Relaxed crystal structures

TlCu2Te2 (I4/mmm), relaxed in PBEsol:
{"group": "I4/mmm", "cell": {"a": 3.917, "c": 15.32}, "sites": [["Tl", "2a", 0, 0, 0], ["Cu", "4d", 0, 0.5, 0.25], ["Te", "4e", 0, 0, 0.3613]]}

TlHf3Te2 (P4/mmm), relaxed in r2SCAN+rVV10:
{"group": "P4/mmm", "cell": {"a": 3.711, "c": 10.913}, "sites": [["Tl", "1c", 0.5, 0.5, 0], ["Hf", "1b", 0, 0, 0.5], ["Hf", "2h", 0.5, 0.5, 0.3496], ["Te", "2g", 0, 0, 0.2245]]}

Ta7TlTe2 (P4/mmm), relaxed in r2SCAN+rVV10:
{"group": "P4/mmm", "cell": {"a": 3.397, "c": 18.45}, "sites": [["Tl", "1c", 0.5, 0.5, 0], ["Te", "2g", 0, 0, 0.1594], ["Ta", "2h", 0.5, 0.5, 0.2442], ["Ta", "2g", 0, 0, 0.3282], ["Ta", "2h", 0.5, 0.5, 0.4137], ["Ta", "1b", 0, 0, 0.5]]}

TlZr4Te5 (P-6m2), relaxed in r2SCAN+rVV10:
{"group": "P-6m2", "cell": {"a": 3.833, "c": 20.405}, "sites": [["Tl", "1e", "2/3", "1/3", 0], ["Te", "2g", 0, 0, 0.1261], ["Te", "2g", 0, 0, 0.3124], ["Te", "1b", 0, 0, 0.5], ["Zr", "2h", "1/3", "2/3", 0.217], ["Zr", "2h", "1/3", "2/3", 0.4057]]}

TlHf4Te5 (P-6m2), relaxed in r2SCAN+rVV10:
{"group": "P-6m2", "cell": {"a": 3.783, "c": 20.401}, "sites": [["Tl", "1e", "2/3", "1/3", 0], ["Te", "2g", 0, 0, 0.1286], ["Te", "2g", 0, 0, 0.3136], ["Te", "1b", 0, 0, 0.5], ["Hf", "2h", "1/3", "2/3", 0.2188], ["Hf", "2h", "1/3", "2/3", 0.4062]]}

Tl2Zr4Te5 (P3m1), no spin, relaxed in r2SCAN+rVV10:
{"group": "P3m1", "cell": {"a": 3.812, "c": 23.16}, "sites": [["Tl", "1c", "2/3", "1/3", 0.0573], ["Tl", "1b", "1/3", "2/3", 0.94], ["Te", "1a", 0, 0, 0.1681], ["Te", "1a", 0, 0, 0.3332], ["Te", "1a", 0, 0, 0.4992], ["Te", "1a", 0, 0, 0.6651], ["Te", "1a", 0, 0, 0.8301], ["Zr", "1b", "1/3", "2/3", 0.249], ["Zr", "1b", "1/3", "2/3", 0.4156], ["Zr", "1b", "1/3", "2/3", 0.5826], ["Zr", "1b", "1/3", "2/3", 0.7496]]}

Tl2Zr8Te9 (R3m), relaxed in r2SCAN+rVV10:
{"group": "R3m", "cell": {"a": 3.807, "c": 115.55}, "sites": [["Tl", "3a", 0, 0, 0], ["Tl", "3a", 0, 0, 0.3088], ["Zr", "3a", 0, 0, 0.0376], ["Zr", "3a", 0, 0, 0.0711], ["Zr", "3a", 0, 0, 0.1044], ["Zr", "3a", 0, 0, 0.1377], ["Zr", "3a", 0, 0, 0.1711], ["Zr", "3a", 0, 0, 0.2044], ["Zr", "3a", 0, 0, 0.2377], ["Zr", "3a", 0, 0, 0.2712], ["Te", "3a", 0, 0, 0.3548], ["Te", "3a", 0, 0, 0.3878], ["Te", "3a", 0, 0, 0.4211], ["Te", "3a", 0, 0, 0.4544], ["Te", "3a", 0, 0, 0.4877], ["Te", "3a", 0, 0, 0.521], ["Te", "3a", 0, 0, 0.5544], ["Te", "3a", 0, 0, 0.5876], ["Te", "3a", 0, 0, 0.6207]]}

Tl2Zr4Te5 (R3m), no spin, relaxed in r2SCAN+rVV10:
{"group": "R3m", "cell": {"a": 3.826, "c": 69.076}, "sites": [["Tl", "3a", 0, 0, 0], ["Tl", "3a", 0, 0, 0.2924], ["Zr", "3a", 0, 0, 0.0625], ["Zr", "3a", 0, 0, 0.1183], ["Zr", "3a", 0, 0, 0.1741], ["Zr", "3a", 0, 0, 0.2298], ["Te", "3a", 0, 0, 0.3689], ["Te", "3a", 0, 0, 0.424], ["Te", "3a", 0, 0, 0.4795], ["Te", "3a", 0, 0, 0.535], ["Te", "3a", 0, 0, 0.5901]]}

Tl3Zr4Te5 (P-6m2), no spin, relaxed in r2SCAN+rVV10:
{"group": "P-6m2", "cell": {"a": 3.809, "c": 25.703}, "sites": [["Tl", "1e", "2/3", "1/3", 0], ["Tl", "2h", "1/3", "2/3", 0.1], ["Te", "2g", 0, 0, 0.2016], ["Te", "2g", 0, 0, 0.3503], ["Te", "1b", 0, 0, 0.5], ["Zr", "2h", "1/3", "2/3", 0.2739], ["Zr", "2h", "1/3", "2/3", 0.4246]]}

Tl2Zr4Te5 (P63/mmc), no spin, relaxed in r2SCAN+rVV10:
{"group": "P6_3/mmc", "cell": {"a": 3.825, "c": 46.055}, "sites": [["Tl", "4f", "1/3", "2/3", 0.0307], ["Te", "4e", 0, 0, 0.084], ["Te", "4e", 0, 0, 0.1667], ["Te", "2b", 0, 0, 0.25], ["Zr", "4f", "1/3", "2/3", 0.1245], ["Zr", "4f", "1/3", "2/3", 0.2081]]}

TlZr4Te5 (P-6m2), relaxed in r2SCAN:
{"group": "P-6m2", "cell": {"a": 3.856, "c": 20.6}, "sites": [["Tl", "1c", "1/3", "2/3", 0], ["Te", "2g", 0, 0, 0.1297], ["Te", "2g", 0, 0, 0.3141], ["Te", "1b", 0, 0, 0.5], ["Zr", "2h", "1/3", "2/3", 0.219], ["Zr", "2h", "1/3", "2/3", 0.4066]]}

TlZr4Te5 (P63/mmc), relaxed in r2SCAN+rVV10:
{"group": "P6_3/mmc", "cell": {"a": 3.836, "c": 40.974}, "sites": [["Tl", "2a", 0, 0, 0], ["Zr", "4e", 0, 0, 0.1089], ["Zr", "4e", 0, 0, 0.2031], ["Te", "4f", "1/3", "2/3", 0.064], ["Te", "4f", "1/3", "2/3", 0.1567], ["Te", "2c", "1/3", "2/3", 0.25]]}

TlZr4Te5 (P3m1), relaxed in r2SCAN+rVV10:
{"group": "P3m1", "cell": {"a": 3.837, "c": 20.511}, "sites": [["Tl", "1a", 0, 0, 0], ["Zr", "1a", 0, 0, 0.2222], ["Zr", "1a", 0, 0, 0.41], ["Zr", "1a", 0, 0, 0.5977], ["Zr", "1a", 0, 0, 0.7856], ["Te", "1c", "2/3", "1/3", 0.1329], ["Te", "1b", "1/3", "2/3", 0.3178], ["Te", "1b", "1/3", "2/3", 0.5039], ["Te", "1b", "1/3", "2/3", 0.6904], ["Te", "1b", "1/3", "2/3", 0.8755]]}
